Relaxed surfaces of Sr3TeSe2 (P-3m1)

Miller indices refer to the conventional cell with roughly a = 4.5 Å, c = 11.0 Å. A slab's termination, or an adsorbate's site, needn't be the most stable one. Unless it was free, the lattice is the bulk crystal's, which may come from another functional.

A (01-12) slab (10 Se, 15 Sr and 5 Te atoms), relaxed in r2SCAN+rVV10:
30
Lattice="4.5097 0 0 0 13.5522 0 0 0 28.3434" pbc="T T F"
Te 0 13.528 7.594
Sr 2.255 2.401 7.746
Se 0 4.608 7.777
Sr 2.255 6.804 7.927
Se 0 8.983 7.884
Sr 2.255 11.146 7.915
Sr 0 4.639 10.897
Te 2.255 2.244 10.961
Se 2.255 6.836 10.992
Sr 0 9.035 11.009
Se 2.255 11.233 11.015
Sr 0 13.414 10.977
Sr 2.255 6.896 14.114
Sr 2.255 2.108 14.23
Te 0 4.502 14.172
Se 0 9.086 14.174
Sr 2.255 11.278 14.172
Se 0 13.47 14.17
Se 2.255 11.323 17.328
Sr 0 13.521 17.334
Se 2.255 2.168 17.351
Sr 0 4.365 17.446
Te 2.255 6.76 17.382
Sr 0 9.142 17.367
Sr 2.255 2.201 20.417
Sr 2.255 11.41 20.429
Se 0 0.021 20.459
Se 0 4.396 20.566
Sr 2.255 6.603 20.597
Te 0 9.029 20.75

A (01-13) slab (20 Se, 30 Sr and 10 Te atoms), relaxed in r2SCAN+rVV10:
60
Lattice="9.0194 0 0 -2.2548 16.1222 0 0 0 28.8139" pbc="T T F"
Te 6.765 15.717 7.492
Sr -0.175 13.562 8.383
Sr 4.686 13.563 8.384
Se 2.256 11.677 8.689
Se 6.765 11.46 8.814
Sr 0.026 9.45 9.244
Sr 4.484 9.451 9.24
Se 2.252 7.339 9.498
Se 6.769 7.337 9.49
Sr -0.005 5.161 9.842
Sr 4.516 5.194 9.872
Te 2.289 2.837 10.208
Te 6.732 2.831 10.21
Sr 0.002 0.534 10.62
Sr 4.509 0.61 10.993
Se 0.038 14.498 11.3
Se 4.473 14.498 11.301
Sr 2.255 12.34 11.805
Sr 6.766 12.318 11.817
Se 0.011 10.179 12.226
Se 4.499 10.18 12.223
Sr 6.761 8.004 12.538
Sr 2.26 7.997 12.559
Te -0.001 5.676 13.032
Te 4.511 5.664 13.062
Sr 2.229 3.328 13.49
Sr 6.791 3.326 13.492
Se 0 1.16 13.914
Se 4.509 1.188 13.979
Sr 0 15.157 14.407
Sr 4.51 15.157 14.407
Se 6.765 13.003 14.835
Se 2.254 13.031 14.9
Sr 0.026 10.864 15.323
Sr 4.483 10.866 15.322
Te 2.256 8.515 15.782
Te 6.763 8.527 15.752
Sr -0.005 6.194 16.255
Sr 4.514 6.187 16.276
Se 2.244 4.012 16.588
Se 6.775 4.011 16.591
Sr 0 1.852 17.009
Sr 4.509 1.874 16.997
Se -0.038 15.815 17.514
Se 4.547 15.815 17.513
Sr 6.765 13.582 17.821
Sr 2.253 13.657 18.194
Te -0.034 11.355 18.606
Te 4.542 11.361 18.604
Sr 6.758 8.998 18.942
Sr 2.26 9.03 18.972
Se 0.003 6.852 19.315
Se 4.505 6.854 19.324
Sr 2.229 4.741 19.569
Sr 6.79 4.74 19.574
Se 4.509 2.732 20
Se -0.001 2.515 20.125
Sr 2.43 0.629 20.431
Sr 6.588 0.628 20.429
Te 2.254 14.596 21.322
